Relaxed point defects in In3AlO6 (R-3)

Each is one defect in a periodic cell, named by the atoms that it adds and removes. Nearby atoms may have rearranged, and its site needn't be the most stable one. Unless it was free, the lattice is the bulk crystal's, which may come from another functional.

O in place of one In atom (Al8In23O49, charge +2, atomic moments summing to 2.6 μB), loosely relaxed in r2SCAN:
80
Lattice="0 0 -10.4597 -8.8505 5.1098 -3.4866 8.8505 5.1098 -3.4866" pbc="T T T"
O 0.596 8.812 -16.252
Al 4.419 7.658 -15.646
In -1.344 8.479 -15.248
O 2.805 7.848 -14.651
O 3.742 4.043 -13.209
O -5.064 4.064 -13.184
O -0.938 8.917 -13.182
O 7.331 5.192 -12.853
O 0.574 3.704 -12.801
O -1.506 5.293 -12.797
O 0.953 6.298 -12.755
In 5.266 5.514 -12.653
In -3.626 5.628 -12.622
In 2.322 7.938 -12.612
Al 0.073 10.05 -12.071
In -1.364 3.366 -11.814
In -6.673 4.763 -11.764
In 2.191 4.777 -11.78
In -0.804 7.105 -11.782
O -5.387 6.467 -11.64
O 3.63 6.468 -11.625
O -2.914 7.459 -11.643
O 2.757 2.723 -11.184
O 5.423 3.861 -11.177
O -3.405 3.872 -11.145
O 0.713 8.646 -11.125
Al 4.35 7.671 -10.355
O -0.901 4.013 -9.82
O -7.202 4.882 -9.685
O 1.68 4.988 -9.736
O -0.677 6.616 -9.716
O 0.941 1.162 -9.381
O -3.871 6.288 -9.302
O 4.986 6.282 -9.255
O 2.899 7.878 -9.249
In 2.217 2.904 -9.136
In 5.801 4.287 -9.136
In -3 4.35 -9.134
In 0.806 8.156 -9.074
Al 0.034 5.159 -8.681
In -5.786 5.943 -8.341
In 3.056 5.92 -8.264
In -2.286 7.364 -8.28
O -4.878 3.901 -8.151
O 3.864 3.95 -8.162
O -0.934 9.016 -8.177
O -2.736 2.308 -8.09
O -1.349 2.066 -7.861
O 7.262 5.393 -7.778
O 0.73 3.684 -7.734
O -1.648 5.303 -7.698
O 0.97 6.451 -7.679
Al 4.418 2.569 -6.999
O -1.085 1.741 -6.59
O -5.488 6.328 -6.282
O 3.437 6.34 -6.222
O -2.826 7.47 -6.243
O 2.912 2.771 -5.827
O -3.538 3.769 -5.788
O 5.35 3.77 -5.829
In 0.814 3.131 -5.711
In 6.666 5.428 -5.668
In -2.195 5.445 -5.65
In 1.37 6.841 -5.621
Al -4.452 7.648 -5.224
In -5.273 4.629 -4.773
In 3.612 4.6 -4.813
In -2.37 2.306 -4.711
O -0.932 3.874 -4.701
O 1.493 4.914 -4.662
O -7.378 4.934 -4.637
O -0.59 6.495 -4.642
O 0.872 1.37 -4.375
O -3.807 6.145 -4.229
O 5.079 6.135 -4.198
Al 0.004 5.099 -3.492
Al 8.797 5.111 -3.497
O -2.819 2.359 -2.703
In 1.328 1.729 -2.225
O -0.589 1.398 -1.212

O in place of one In atom (Al8In23O49, charge -2, atomic moments summing to 0.9 μB), loosely relaxed in r2SCAN:
80
Lattice="0 0 -10.4597 -8.8505 5.1098 -3.4866 8.8505 5.1098 -3.4866" pbc="T T T"
O 0.587 8.793 -16.245
Al -4.434 7.627 -15.653
In -1.353 8.489 -15.238
O 2.796 7.856 -14.677
O -5.081 4.051 -13.212
O -0.974 8.867 -13.179
O 7.254 5.054 -12.918
O 0.6 3.716 -12.796
O -1.487 5.333 -12.807
O 0.973 6.306 -12.785
In 5.289 5.48 -12.669
In -3.62 5.622 -12.607
In 2.322 7.983 -12.622
In -1.344 3.403 -11.785
In -6.709 4.813 -11.786
In 2.205 4.782 -11.789
In -0.781 7.144 -11.775
O 3.619 6.462 -11.666
O -5.338 6.454 -11.609
O -2.917 7.444 -11.603
O 2.774 2.737 -11.172
O -3.443 3.891 -11.213
O 0.727 8.692 -11.209
O 5.379 3.814 -11.139
Al -0.041 0.06 -10.374
Al 4.399 7.647 -10.37
O -0.921 4.15 -9.913
O 1.685 5.018 -9.783
O -7.149 4.902 -9.693
O -0.663 6.738 -9.712
O 0.985 1.136 -9.315
O -3.859 6.322 -9.251
O 2.913 7.878 -9.301
In -2.934 4.451 -9.211
O 4.951 6.25 -9.173
In 2.094 2.861 -9.1
In 5.789 4.268 -9.102
In 0.804 8.238 -9.136
O -2.376 2.432 -8.874
Al -8.834 5.109 -8.689
Al 0.034 5.173 -8.724
In -5.782 5.929 -8.277
In 3.006 5.893 -8.276
In -2.235 7.411 -8.261
O -4.824 3.906 -8.16
O 3.832 3.918 -8.164
O -0.915 9.062 -8.184
O -2.765 1.902 -7.653
O 0.849 3.871 -7.686
O -1.607 5.364 -7.686
O 0.983 6.549 -7.728
O 7.208 5.218 -7.643
Al 4.396 2.56 -6.978
O -5.395 6.302 -6.221
O 3.432 6.337 -6.246
O -2.824 7.433 -6.221
O -0.642 1.48 -6.11
O 2.895 2.737 -5.799
In 0.742 3.029 -5.802
O -3.494 3.735 -5.771
O 5.317 3.773 -5.795
In 1.362 6.838 -5.658
In -2.172 5.416 -5.642
In 6.665 5.446 -5.609
Al 4.419 7.667 -5.233
In -2.192 2.191 -4.814
In -5.246 4.586 -4.782
In 3.572 4.585 -4.826
O -0.922 3.92 -4.658
O 1.488 4.904 -4.688
O -0.573 6.507 -4.651
O -7.351 4.912 -4.648
O 1.022 1.285 -4.163
O -3.772 6.122 -4.197
O 5.034 6.148 -4.225
Al 0.021 5.096 -3.505
O -2.78 2.367 -2.758
O 3.756 4.019 -2.764
In 1.365 1.719 -2.13
O -0.582 1.429 -1.157

O in place of one In atom (Al8In23O49, charge -4, atomic moments summing to 0.9 μB), loosely relaxed in r2SCAN:
80
Lattice="0 0 -10.4597 -8.8505 5.1098 -3.4866 8.8505 5.1098 -3.4866" pbc="T T T"
O 0.555 8.72 -16.314
In -1.377 8.48 -15.289
O 2.77 7.892 -14.703
Al 0.007 5.111 -13.912
Al 8.784 5.117 -13.929
O -1.048 8.832 -13.209
O 7.271 5.098 -12.921
O -1.567 5.282 -12.854
O 0.538 3.673 -12.769
In 2.192 7.93 -12.666
In -3.667 5.573 -12.629
In 5.311 5.646 -12.649
O 0.791 6.327 -12.594
Al -0.058 10.182 -12.196
In 2.195 4.755 -11.911
In -1.395 3.361 -11.811
In -6.758 4.764 -11.823
In -0.909 7.149 -11.768
O 3.462 6.415 -11.708
O -5.393 6.411 -11.64
O -2.998 7.412 -11.646
O 2.771 2.72 -11.249
O -3.487 3.83 -11.213
O 5.376 3.822 -11.184
O 0.623 8.711 -11.208
Al -4.498 7.577 -10.47
Al 4.386 7.594 -10.489
O -1.028 4.048 -9.932
O -7.279 4.867 -9.752
O 1.644 4.946 -9.827
O -0.749 6.691 -9.751
O 1.015 1.072 -9.434
O -3.836 6.167 -9.307
O 4.921 6.217 -9.267
O 2.909 7.837 -9.328
In 2.102 2.822 -9.205
In 5.718 4.248 -9.15
In 0.771 8.191 -9.181
In -2.976 4.137 -9.1
Al -0.047 5.123 -8.824
In -5.823 5.839 -8.301
In 2.942 5.851 -8.267
In -2.292 7.314 -8.307
O -5.063 3.899 -8.162
O 3.787 3.864 -8.196
O -0.98 9.014 -8.217
O -3.021 2.304 -8.114
O 0.576 3.589 -7.934
O 0.894 6.551 -7.845
O 7.124 5.182 -7.669
O -1.634 5.297 -7.701
O 1.701 4.69 -6.386
O -5.412 6.283 -6.255
O 3.505 6.451 -6.315
O -0.726 1.408 -6.15
O -2.797 7.387 -6.244
In 0.713 2.888 -5.92
O 2.892 2.564 -5.782
O -3.501 3.719 -5.799
O 5.253 3.704 -5.826
In -2.151 5.375 -5.652
In 1.352 6.729 -5.694
In 6.6 5.407 -5.638
Al -4.423 7.631 -5.259
Al 4.402 7.668 -5.262
In -2.231 2.176 -4.882
In 3.496 4.557 -4.892
In -5.258 4.551 -4.842
O -0.814 3.899 -4.703
O -7.38 4.869 -4.724
O -0.583 6.476 -4.653
O 5.033 6.139 -4.275
O 0.961 1.251 -4.194
O -3.789 6.114 -4.229
O 1.722 5.242 -4.076
O -2.765 2.376 -2.815
O 3.863 3.999 -2.807
O -5.097 4.065 -2.795
In 1.336 1.688 -2.173
O -0.613 1.372 -1.214

Al in place of one O atom (Al9In24O47, charge +3), loosely relaxed in r2SCAN:
80
Lattice="0 0 -10.4597 -8.8505 5.1098 -3.4866 8.8505 5.1098 -3.4866" pbc="T T T"
O 0.617 8.899 -16.253
In -1.349 8.502 -15.274
O 2.815 7.767 -14.667
O -4.136 6.24 -14.5
Al 0.015 5.112 -13.924
Al -5.776 6.458 -13.775
O -1.004 8.886 -13.231
O -1.465 5.291 -12.758
O 7.453 5.34 -12.811
O 0.911 6.317 -12.759
O 0.594 3.715 -12.749
In 5.249 5.618 -12.662
In 2.255 7.951 -12.593
In -3.495 5.456 -12.519
Al -0.031 10.2 -12.219
O -5.453 6.355 -11.999
In -1.318 3.334 -11.751
In -0.855 7.186 -11.841
In -6.635 4.616 -11.701
In 2.147 4.821 -11.729
O -3.012 7.434 -11.698
O 3.509 6.435 -11.626
O 5.437 3.898 -11.266
O -3.44 3.787 -11.179
O 0.65 8.707 -11.205
O 2.793 2.833 -11.142
Al 4.46 7.613 -10.508
O -0.769 6.639 -9.786
O -0.997 3.804 -9.718
O -7.208 4.888 -9.728
O 1.549 5.015 -9.673
O -3.952 6.23 -9.44
O 4.959 6.267 -9.274
O 2.879 7.887 -9.323
In -3.101 4.251 -9.154
In 5.731 4.265 -9.185
In 0.765 8.029 -9.243
In 1.813 3.067 -8.757
Al -0.13 5.209 -8.713
In -0.795 2.06 -8.277
In -5.802 5.926 -8.331
In 3.039 5.95 -8.29
In -2.336 7.352 -8.348
O -2.911 2.31 -8.162
O 3.742 3.914 -8.165
O -0.802 9.002 -8.213
O -4.995 3.934 -8.131
O -1.778 5.37 -7.807
O 7.178 5.246 -7.726
O 0.919 6.536 -7.708
O 0.38 3.915 -7.443
Al 4.409 2.593 -7.016
Al -0.033 10.145 -7.033
O 3.442 6.3 -6.255
O -0.665 1.507 -6.222
O -5.438 6.323 -6.247
O -2.79 7.389 -6.227
O 2.869 2.73 -5.907
O -3.423 3.742 -5.852
O 5.345 3.729 -5.818
In -2.029 5.369 -5.758
In 6.692 5.409 -5.686
In 1.369 6.8 -5.657
In 0.772 3.055 -5.56
Al 4.458 7.588 -5.252
In -5.146 4.441 -4.93
In -2.242 2.195 -4.798
In 3.592 4.574 -4.828
O -0.573 6.514 -4.671
O -0.953 3.914 -4.594
O 1.497 4.899 -4.63
O 5.117 6.082 -4.251
O 0.97 1.291 -4.228
O -7.042 5.39 -4.071
O -5.011 3.991 -2.813
O 3.744 4.049 -2.785
O -2.734 2.337 -2.741
In 1.36 1.771 -2.243
Al 4.453 2.614 -1.854
O -0.489 1.339 -1.191

Al in place of one O atom (Al9In24O47, charge +5), loosely relaxed in r2SCAN:
80
Lattice="0 0 -10.4597 -8.8505 5.1098 -3.4866 8.8505 5.1098 -3.4866" pbc="T T T"
Al -0.011 10.064 -17.294
O 0.61 8.79 -16.202
Al 4.457 7.473 -15.503
In -1.382 8.461 -15.243
O 2.823 7.785 -14.626
Al -0.034 5.132 -13.953
Al -6.347 6.107 -13.733
O -5.46 4.536 -13.487
O 3.617 3.98 -13.151
O -1.027 8.891 -13.217
O 7.371 5.335 -12.809
O -1.541 5.368 -12.816
O 0.478 3.644 -12.663
In -3.627 5.663 -12.718
O 0.88 6.269 -12.749
In 5.2 5.544 -12.595
In 2.208 7.926 -12.523
O -5.545 6.521 -11.934
In -1.48 3.533 -11.815
In -0.873 7.19 -11.798
In 2.118 4.799 -11.74
O -3.025 7.465 -11.698
In -6.677 4.634 -11.583
O 3.476 6.416 -11.607
O -3.619 3.919 -11.323
O 5.39 3.86 -11.229
O 0.603 8.711 -11.178
O 2.786 2.563 -11.036
Al 4.448 7.606 -10.521
O -1.066 3.743 -9.803
O -7.253 4.871 -9.673
O 1.556 5.006 -9.724
O -0.75 6.682 -9.725
O 0.915 1.239 -9.391
O -3.946 6.22 -9.443
O 4.972 6.282 -9.284
O 2.87 7.92 -9.332
In -3.152 4.256 -9.19
In 5.739 4.295 -9.179
In 0.755 8.182 -9.162
In 2.099 3.177 -8.854
Al 8.791 5.09 -8.726
Al -0.109 5.188 -8.736
In -5.819 5.926 -8.41
In -0.906 2.052 -8.293
In 3.067 6.063 -8.263
In -2.329 7.31 -8.343
O -2.989 2.313 -8.245
O -0.893 9.223 -8.197
O -5.032 3.946 -8.122
O 3.833 4.049 -8.087
O -1.738 5.294 -7.785
O 0.459 3.675 -7.68
O 7.164 5.286 -7.716
O 0.945 6.493 -7.71
Al 4.388 2.572 -7.032
O -0.69 1.492 -6.27
O -5.374 6.377 -6.347
O -2.743 7.519 -6.297
O 3.479 6.39 -6.209
O 2.833 2.73 -5.94
O -3.407 3.693 -5.905
O 5.277 3.673 -5.779
In 0.728 3.056 -5.651
In 6.544 5.314 -5.732
In -2.108 5.415 -5.713
In 1.37 6.778 -5.642
Al -4.353 7.66 -5.293
In -5.124 4.581 -5.17
In -2.246 2.213 -4.803
In 3.544 4.497 -4.778
O -0.564 6.498 -4.688
O -0.958 3.898 -4.603
O 1.476 4.856 -4.628
O -7.424 5.272 -4.616
O 0.943 1.325 -4.276
O -3.758 6.134 -4.331
O 5.096 5.996 -4.177
O -2.686 2.284 -2.621
In 1.49 1.874 -2.394

Al in place of one O atom (Al9In24O47, charge +4, atomic moments summing to 0.6 μB), loosely relaxed in r2SCAN:
80
Lattice="0 0 -10.4597 -8.8505 5.1098 -3.4866 8.8505 5.1098 -3.4866" pbc="T T T"
Al -0.026 10.066 -17.303
O 0.59 8.788 -16.192
Al 4.424 7.499 -15.541
In -1.399 8.46 -15.237
O 2.801 7.802 -14.634
Al -0.033 5.116 -13.939
Al -6.327 6.087 -13.727
O -5.446 4.514 -13.468
O 3.651 3.999 -13.156
O -1.022 8.886 -13.211
O -1.522 5.297 -12.771
O 7.364 5.325 -12.793
O 0.882 6.293 -12.761
O 0.546 3.691 -12.707
In -3.599 5.612 -12.694
In 5.202 5.55 -12.604
In 2.207 7.943 -12.53
O -5.529 6.511 -11.924
In -1.442 3.368 -11.833
In 2.13 4.801 -11.759
In -0.867 7.163 -11.798
O -3.013 7.451 -11.699
In -6.703 4.649 -11.577
O 3.474 6.431 -11.625
O -3.607 3.899 -11.299
O 5.379 3.857 -11.213
O 0.604 8.716 -11.171
O 2.776 2.551 -11.024
Al 4.448 7.613 -10.538
O -1.053 3.764 -9.794
O -7.251 4.886 -9.661
O 1.579 5.007 -9.732
O -0.74 6.675 -9.732
O 0.93 1.218 -9.383
O -3.931 6.249 -9.416
O 4.965 6.278 -9.311
O 2.878 7.914 -9.342
In -3.134 4.273 -9.207
In 5.752 4.295 -9.164
In 0.762 8.169 -9.158
In 2.122 3.17 -8.867
Al 8.788 5.095 -8.723
Al -0.104 5.182 -8.748
In -5.812 5.947 -8.383
In -0.901 2.067 -8.31
O -2.987 2.322 -8.255
In 3.073 6.06 -8.263
In -2.313 7.344 -8.337
O -0.888 9.154 -8.172
O -5.027 3.962 -8.133
O 3.848 4.047 -8.088
O -1.725 5.312 -7.779
O 0.484 3.673 -7.686
O 7.169 5.303 -7.714
O 0.946 6.482 -7.715
Al 4.418 2.591 -7.017
O -0.689 1.497 -6.286
O -5.437 6.384 -6.311
O -2.77 7.507 -6.286
O 3.422 6.379 -6.205
O 2.855 2.744 -5.931
O -3.412 3.704 -5.931
O 5.321 3.73 -5.793
In 0.739 3.062 -5.653
In -2.115 5.418 -5.713
In 6.621 5.413 -5.684
In 1.344 6.777 -5.641
Al -4.383 7.656 -5.28
In -5.122 4.576 -5.162
In -2.264 2.217 -4.825
In 3.561 4.518 -4.791
O -0.584 6.494 -4.667
O -0.958 3.895 -4.617
O 1.475 4.862 -4.637
O -7.399 5.206 -4.59
O 0.942 1.33 -4.29
O -3.766 6.126 -4.313
O 5.074 6.036 -4.183
O -2.875 2.348 -2.749
In 1.358 1.809 -2.352

In in place of one O atom (Al8In25O47, charge +1), loosely relaxed in r2SCAN:
80
Lattice="0 0 -10.4597 -8.8505 5.1098 -3.4866 8.8505 5.1098 -3.4866" pbc="T T T"
O 0.587 8.79 -16.207
Al 4.399 7.672 -15.64
In -1.384 8.387 -15.267
O 5.09 6.155 -14.629
O 2.795 7.847 -14.64
O -5.103 4.062 -13.204
O 3.759 4.06 -13.195
O -0.969 9.032 -13.203
O -1.527 5.375 -12.898
O 0.556 3.716 -12.8
O 0.924 6.303 -12.777
O 7.391 5.304 -12.615
In -3.664 5.643 -12.635
In 5.211 5.579 -12.61
In 2.296 7.948 -12.599
Al 4.41 2.547 -12.194
In -1.432 3.489 -11.963
Al 0.111 10.054 -11.923
In 2.168 4.791 -11.76
In -6.656 4.78 -11.708
In -0.798 7.061 -11.718
O -5.339 6.468 -11.563
O 3.535 6.464 -11.601
O -2.898 7.429 -11.581
O -0.612 1.505 -11.4
O 2.79 2.759 -11.18
O -3.47 3.902 -11.187
O 5.431 3.857 -11.146
O 0.714 8.586 -11.125
Al -4.42 7.655 -10.403
O -1.002 4.173 -9.981
O 1.659 4.948 -9.707
O -0.653 6.724 -9.651
O -7.236 4.902 -9.638
O 1.068 1.133 -9.371
O 5.058 6.235 -9.32
O 2.955 7.855 -9.259
In -0.675 2.314 -9.233
O -3.868 6.295 -9.236
In 2.342 2.88 -9.118
In -3.086 4.337 -9.14
In 0.838 8.153 -9.059
In 5.763 4.209 -9.049
Al 0.013 5.206 -8.706
In 3.08 5.948 -8.274
In -5.798 5.953 -8.276
In -2.256 7.366 -8.261
O -2.826 2.344 -8.187
O -4.97 3.95 -8.13
O 3.87 3.957 -8.077
O -0.934 9.056 -8.047
O 0.585 3.552 -7.825
O -1.634 5.294 -7.714
O 0.999 6.425 -7.661
O 7.283 5.293 -7.614
In -1.259 1.123 -6.968
Al -4.419 2.568 -6.963
Al 0.088 10.119 -6.931
O 3.473 6.34 -6.214
O -5.455 6.352 -6.237
O -2.812 7.466 -6.229
O 2.902 2.76 -5.792
O -3.51 3.75 -5.792
O 5.358 3.76 -5.777
In 0.812 3.106 -5.737
In -2.186 5.407 -5.669
In 1.406 6.833 -5.627
In 6.681 5.428 -5.547
In -5.252 4.61 -4.799
In 3.619 4.596 -4.793
In -2.346 2.285 -4.662
O -0.904 3.87 -4.686
O -7.385 4.912 -4.709
O 1.505 4.895 -4.676
O -0.559 6.471 -4.694
O 0.909 1.35 -4.242
O -3.789 6.152 -4.227
Al 0.03 5.116 -3.526
O -2.818 2.352 -2.683
In 1.352 1.754 -2.142

In in place of one O atom (Al8In25O47, charge +3), loosely relaxed in r2SCAN:
80
Lattice="0 0 -10.4597 -8.8505 5.1098 -3.4866 8.8505 5.1098 -3.4866" pbc="T T T"
O 0.587 8.79 -16.202
Al 4.4 7.674 -15.634
In -1.382 8.367 -15.267
O 5.092 6.148 -14.624
O 2.796 7.85 -14.638
O -5.106 4.069 -13.206
O 3.75 4.055 -13.194
O -0.979 9.031 -13.197
O -1.528 5.379 -12.9
O 0.556 3.713 -12.791
O 0.931 6.299 -12.765
O 7.397 5.32 -12.587
In -3.66 5.644 -12.637
In 5.198 5.567 -12.616
In 2.296 7.946 -12.596
In -1.428 3.505 -11.956
Al 0.124 10.064 -11.92
In 2.172 4.787 -11.753
In -6.652 4.778 -11.714
In -0.793 7.056 -11.71
O -5.348 6.473 -11.583
O 3.552 6.462 -11.586
O -2.898 7.425 -11.579
O -0.62 1.512 -11.397
O 2.784 2.751 -11.171
O -3.466 3.91 -11.191
O 5.442 3.861 -11.146
O 0.714 8.591 -11.117
Al -4.426 7.657 -10.409
O -1.002 4.163 -9.977
O 1.666 4.935 -9.692
O -7.238 4.911 -9.646
O -0.65 6.723 -9.648
O 1.019 1.149 -9.335
O 5.145 6.249 -9.343
In -0.72 2.317 -9.243
In -3.087 4.364 -9.151
O -3.875 6.306 -9.235
O 2.968 7.84 -9.245
In 2.321 2.877 -9.116
In 0.841 8.146 -9.054
In 5.754 4.186 -9.047
Al 0.008 5.198 -8.705
In 3.083 5.946 -8.271
In -5.792 5.96 -8.277
In -2.259 7.37 -8.269
O -2.767 2.351 -8.228
O -4.964 3.945 -8.136
O 3.864 3.968 -8.092
O -0.933 9.069 -8.064
O 0.537 3.5 -7.829
O -1.64 5.299 -7.716
O 7.28 5.357 -7.652
O 1.004 6.416 -7.66
In -1.304 1.032 -6.958
Al -4.415 2.577 -6.964
Al 0.09 10.119 -6.929
O -5.452 6.342 -6.237
O 3.478 6.343 -6.218
O -2.803 7.478 -6.232
O 2.895 2.763 -5.806
O -3.504 3.747 -5.793
O 5.359 3.771 -5.79
In 0.814 3.105 -5.728
In -2.182 5.413 -5.674
In 6.67 5.433 -5.553
In 1.411 6.829 -5.626
Al -4.442 7.653 -5.225
In -5.249 4.618 -4.802
In 3.616 4.592 -4.794
O -0.914 3.848 -4.692
O -7.38 4.916 -4.705
O 1.504 4.891 -4.682
O -0.553 6.46 -4.699
In -2.361 2.317 -4.635
O 0.912 1.357 -4.238
O -3.78 6.149 -4.231
Al 0.035 5.114 -3.522
O -2.814 2.349 -2.665
In 1.363 1.76 -2.138

In in place of one O atom (Al8In25O47, charge +5), loosely relaxed in r2SCAN:
80
Lattice="0 0 -10.4597 -8.8505 5.1098 -3.4866 8.8505 5.1098 -3.4866" pbc="T T T"
O 0.568 8.77 -16.324
Al 4.398 7.651 -15.626
In -1.335 8.434 -15.245
O 2.764 7.756 -14.674
O 5.146 6.19 -14.641
Al 0.046 5.106 -13.879
O -0.965 8.824 -13.189
O -5.113 4.204 -13.122
O -1.448 5.325 -12.746
O 7.498 5.33 -12.735
In -3.526 5.601 -12.692
O 0.991 6.235 -12.715
O 0.612 3.61 -12.625
In 5.329 5.614 -12.616
In 2.285 7.95 -12.609
Al 0.007 10.147 -12.201
In -1.531 3.377 -11.928
In -6.742 4.617 -11.804
In 2.373 4.813 -11.825
In -0.766 7.127 -11.754
O -3.024 7.374 -11.667
O 3.573 6.473 -11.623
O 2.8 2.692 -11.231
O -3.473 3.926 -11.187
O 5.445 3.88 -11.221
O 0.705 8.691 -11.21
In 0.848 2.848 -10.493
Al -4.137 7.81 -10.288
O -0.911 3.715 -9.772
O -7.161 4.898 -9.8
O -0.634 6.603 -9.713
O 1.654 4.699 -9.621
O -3.815 6.278 -9.35
O 5.011 6.244 -9.314
O 2.956 7.896 -9.294
In 5.839 4.277 -9.198
In 0.853 8.157 -9.171
In -3.044 4.263 -9.138
O 1.23 1.408 -8.947
Al -0.035 5.161 -8.634
In -5.72 5.885 -8.4
In 3.148 6.035 -8.28
In 2.273 3.062 -8.154
O -4.958 3.937 -8.175
In -2.19 7.307 -8.213
O -0.911 9.01 -8.226
In -0.858 1.975 -8.11
O -2.893 2.358 -8.143
O 4.046 4.013 -7.993
O 7.208 5.237 -7.656
O -1.677 5.272 -7.724
O 1.04 6.416 -7.726
O 0.418 3.687 -7.474
Al -4.387 2.57 -6.981
Al -0.048 10.051 -7.043
O -5.31 6.31 -6.334
O 3.454 6.34 -6.216
O -2.701 7.443 -6.198
O -0.674 1.447 -6.139
O 2.902 2.646 -6.129
O -3.467 3.728 -5.778
In 1.359 6.737 -5.656
O 5.381 3.769 -5.585
In -2.131 5.375 -5.623
In 6.682 5.439 -5.63
In 0.725 3.022 -5.464
Al -4.367 7.638 -5.263
In -2.281 2.188 -4.791
In -5.201 4.609 -4.814
In 3.636 4.674 -4.757
O 1.541 4.794 -4.592
O -7.33 4.923 -4.618
O -0.509 6.449 -4.642
O -0.951 3.862 -4.48
O 1.059 1.252 -4.31
O -3.748 6.137 -4.23
O -2.858 2.349 -2.756
O 3.848 4.046 -2.773
In 1.498 1.573 -2.364
O -0.476 1.431 -1.061

In in place of one O atom (Al8In25O47, charge +2, atomic moments summing to 0.7 μB), loosely relaxed in r2SCAN:
80
Lattice="0 0 -10.4597 -8.8505 5.1098 -3.4866 8.8505 5.1098 -3.4866" pbc="T T T"
O 0.585 8.79 -16.202
Al 4.399 7.672 -15.636
In -1.381 8.375 -15.265
O 5.09 6.152 -14.623
O 2.795 7.848 -14.638
O -5.106 4.065 -13.205
O 3.753 4.055 -13.194
O -0.973 9.025 -13.197
O -1.528 5.377 -12.902
O 0.557 3.715 -12.794
O 0.929 6.3 -12.77
O 7.396 5.318 -12.597
In -3.662 5.643 -12.637
In 5.202 5.569 -12.613
In 2.296 7.945 -12.596
In -1.43 3.499 -11.958
Al 0.117 10.057 -11.923
In 2.171 4.788 -11.754
In -6.655 4.779 -11.713
In -0.794 7.054 -11.711
O -5.345 6.471 -11.576
O 3.545 6.462 -11.592
O -2.897 7.425 -11.58
O -0.617 1.508 -11.404
O 2.788 2.754 -11.175
O -3.469 3.907 -11.19
O 5.439 3.859 -11.146
O 0.713 8.587 -11.119
Al -4.424 7.656 -10.408
O -1.005 4.176 -9.983
O 1.664 4.94 -9.696
O -7.237 4.907 -9.642
O -0.65 6.727 -9.648
O 1.036 1.145 -9.348
O 5.107 6.243 -9.333
O 2.963 7.848 -9.253
In -0.707 2.324 -9.25
O -3.871 6.304 -9.235
In 2.326 2.879 -9.118
In -3.085 4.358 -9.149
In 0.839 8.149 -9.053
In 5.758 4.196 -9.047
Al 0.01 5.203 -8.706
In 3.085 5.949 -8.272
In -5.792 5.957 -8.277
In -2.257 7.369 -8.266
O -2.792 2.349 -8.21
O -4.965 3.947 -8.137
O 3.864 3.963 -8.085
O -0.934 9.064 -8.056
O 0.549 3.519 -7.829
O -1.636 5.298 -7.713
O 1.003 6.418 -7.659
O 7.28 5.329 -7.638
In -1.283 1.064 -6.956
Al -4.413 2.574 -6.966
Al 0.089 10.121 -6.929
O -5.453 6.344 -6.238
O 3.475 6.341 -6.215
O -2.806 7.473 -6.231
O 2.899 2.761 -5.8
O -3.505 3.749 -5.794
O 5.358 3.766 -5.786
In 0.813 3.106 -5.731
In -2.182 5.411 -5.669
In 6.672 5.431 -5.551
In 1.409 6.831 -5.627
Al -4.441 7.654 -5.223
In -5.25 4.613 -4.801
In 3.618 4.594 -4.793
O -0.909 3.856 -4.687
O -7.382 4.915 -4.706
O 1.505 4.893 -4.679
O -0.554 6.464 -4.697
In -2.354 2.303 -4.644
O 0.911 1.354 -4.241
O -3.783 6.149 -4.23
Al 0.034 5.114 -3.524
O -2.817 2.349 -2.671
In 1.359 1.757 -2.139

In in place of one O atom (Al8In25O47, charge +4, atomic moments summing to 0.7 μB), loosely relaxed in r2SCAN:
80
Lattice="0 0 -10.4597 -8.8505 5.1098 -3.4866 8.8505 5.1098 -3.4866" pbc="T T T"
O 0.588 8.793 -16.221
Al 4.395 7.677 -15.622
In -1.376 8.383 -15.307
O 5.092 6.146 -14.637
O 2.789 7.847 -14.634
O -0.98 9.264 -13.297
O -5.103 4.066 -13.203
O 3.745 4.051 -13.2
O -1.527 5.35 -12.884
O 0.553 3.71 -12.79
O 0.926 6.296 -12.748
O 7.381 5.339 -12.591
In -3.658 5.628 -12.641
In 5.171 5.566 -12.647
In 2.291 7.947 -12.598
In -1.421 3.481 -11.928
Al 0.132 10.082 -11.941
In -6.647 4.776 -11.708
In 2.169 4.778 -11.742
In -0.782 6.976 -11.659
O -5.325 6.478 -11.58
O 3.547 6.458 -11.582
O -2.86 7.419 -11.585
O -0.601 1.5 -11.395
O 2.789 2.749 -11.179
O -3.466 3.912 -11.176
O 5.451 3.879 -11.145
O 0.652 8.584 -11.142
Al -4.413 7.656 -10.402
O -0.995 4.128 -9.944
O 1.653 4.904 -9.669
O -7.222 4.918 -9.644
O -0.642 6.694 -9.617
O 1.057 1.126 -9.362
O 5.257 6.257 -9.409
In -0.675 2.275 -9.218
O -3.861 6.306 -9.238
O 2.977 7.798 -9.234
In 2.342 2.858 -9.122
In -3.083 4.357 -9.141
In 0.844 8.132 -9.062
In 5.75 4.155 -9.031
Al -0.004 5.174 -8.669
In 3.048 5.925 -8.25
In -5.784 5.964 -8.287
In -2.255 7.374 -8.261
O -2.773 2.36 -8.206
O -4.969 3.943 -8.131
O 3.877 3.974 -8.099
O -0.928 9.065 -8.071
O 0.534 3.453 -7.789
O -1.652 5.289 -7.702
O 7.288 5.418 -7.689
O 0.991 6.398 -7.64
In -1.566 1.018 -6.998
Al -4.435 2.587 -6.964
Al 0.113 10.115 -6.959
O -5.454 6.342 -6.244
O 3.479 6.344 -6.22
O -2.806 7.488 -6.233
O 2.918 2.777 -5.806
O -3.522 3.754 -5.781
O 5.38 3.776 -5.808
In 0.843 3.13 -5.707
In -2.188 5.424 -5.669
In 6.693 5.435 -5.562
In 1.406 6.836 -5.614
In -5.256 4.622 -4.794
In 3.629 4.598 -4.805
O -0.91 3.85 -4.713
O -7.374 4.901 -4.741
O 1.508 4.904 -4.663
O -0.564 6.474 -4.669
In -2.386 2.372 -4.593
O 0.91 1.382 -4.276
O -3.782 6.154 -4.231
Al 0.033 5.116 -3.511
O -2.813 2.351 -2.636
In 1.361 1.762 -2.158
Al 4.407 2.544 -1.741
